Relaxed structures: Cmc21 BaZnF4(010) on Pm-3m KZnF3(110)

1 cell of BaZnF4(010) on 1 of KZnF3(110), with [100] along [001]; the film is strained by −1.0% and −4.2% in the plane and +3.0% along its normal. The learned potential PET-MAD placed the film on the substrate, for up to three pairs of terminations. DFT then relaxed up to 6 Å on each side of the interface, with the rest of the substrate held and the rest of the film rigid, and the same atoms of each slab alone.

The interface (6 Ba, 45 F, 7 K and 13 Zn atoms), relaxed in r2SCAN+rVV10:
71
Lattice="4.0344 0 0 0 5.7055 0 0 0 56" pbc="T T F"
F 2.018 4.292 7.189
F 4.032 2.564 8.348
K 4.034 5.515 8.266
Zn 2.015 2.871 8.405
F 2.017 1.279 9.6
F 2.014 4.135 9.948
F 0 0.022 11.195
K 0 2.811 11.221
Zn 2.017 5.703 11.191
F 2.017 1.426 12.626
F 2.017 4.279 12.626
K 0 0 14.052
F 0 2.853 14.052
Zn 2.017 2.853 14.052
F 2.017 1.426 15.479
F 2.017 4.279 15.479
F 0 0 16.905
Zn 2.017 0 16.905
K 0 2.853 16.905
F 2.017 1.426 18.331
F 2.017 4.279 18.331
K 0 0 19.758
F 0 2.853 19.758
Zn 2.017 2.853 19.758
F 2.017 1.426 21.184
F 2.017 4.279 21.184
F 0.001 0.037 22.603
K 0.003 2.828 22.577
Zn 2.018 5.701 22.624
F 2.019 4.14 23.866
F 2.019 1.246 24.233
F 0.002 2.642 25.383
Zn 2.019 2.856 25.372
K 0.002 5.582 25.621
F 2.02 4.248 26.642
F 0.003 0.191 28.219
F 0.004 2.999 28.612
Ba 2.021 4.425 29.233
Zn 0.004 1.444 29.75
F 2.02 1.442 29.974
F 0.004 5.392 30.828
F 0.004 2.478 31.511
F 2.022 4.259 32.291
Zn 0.004 4.273 32.466
Ba 2.021 1.605 33.292
F 0.004 0.071 33.697
F 0.005 3.121 34.09
F 2.022 0.271 35.588
F 2.022 2.922 35.982
Ba 0.005 4.471 36.354
Zn 2.022 1.428 37.242
F 0.004 1.404 37.398
F 2.022 5.268 38.094
F 2.022 2.417 38.964
F 0.004 4.26 39.665
Zn 2.022 4.281 39.819
Ba 0.004 1.617 40.702
F 2.021 0.071 41.079
F 2.022 3.121 41.471
F 0.004 0.271 42.97
F 0.004 2.922 43.364
Ba 2.022 4.471 43.736
Zn 0.004 1.421 44.603
F 2.021 1.405 44.801
F 0.005 5.314 45.524
F 0.007 2.546 46.232
F 2.023 4.34 47.07
Zn 0.005 4.346 47.314
Ba 2.019 1.663 47.865
F 0.003 0.222 48.43
F 0.005 3.06 48.796

The strained slab of Cmc21 BaZnF4(010) alone (6 Ba, 24 F and 6 Zn atoms), relaxed in r2SCAN+rVV10:
36
Lattice="4.0344 0 0 0 5.7055 0 0 0 33.6" pbc="T T F"
F 0.003 0.167 6.537
F 0.004 3.052 6.876
Ba 2.019 4.478 7.482
Zn 0.004 1.474 7.995
F 2.021 1.472 8.253
F 0.005 5.405 9.111
F 0.004 2.476 9.775
F 2.023 4.25 10.523
Zn 0.005 4.27 10.734
Ba 2.02 1.602 11.545
F 0.004 0.069 11.964
F 0.006 3.12 12.357
F 2.022 0.27 13.855
F 2.022 2.921 14.249
Ba 0.005 4.47 14.621
Zn 2.023 1.427 15.509
F 0.005 1.403 15.665
F 2.023 5.267 16.361
F 2.022 2.416 17.231
F 0.005 4.259 17.932
Zn 2.022 4.279 18.086
Ba 0.005 1.616 18.969
F 2.022 0.069 19.346
F 2.023 3.12 19.739
F 0.005 0.27 21.237
F 0.005 2.921 21.631
Ba 2.023 4.47 22.003
Zn 0.005 1.419 22.87
F 2.022 1.403 23.069
F 0.005 5.313 23.791
F 0.007 2.544 24.499
F 2.024 4.339 25.337
Zn 0.006 4.345 25.581
Ba 2.019 1.662 26.132
F 0.004 0.221 26.697
F 0.006 3.058 27.063
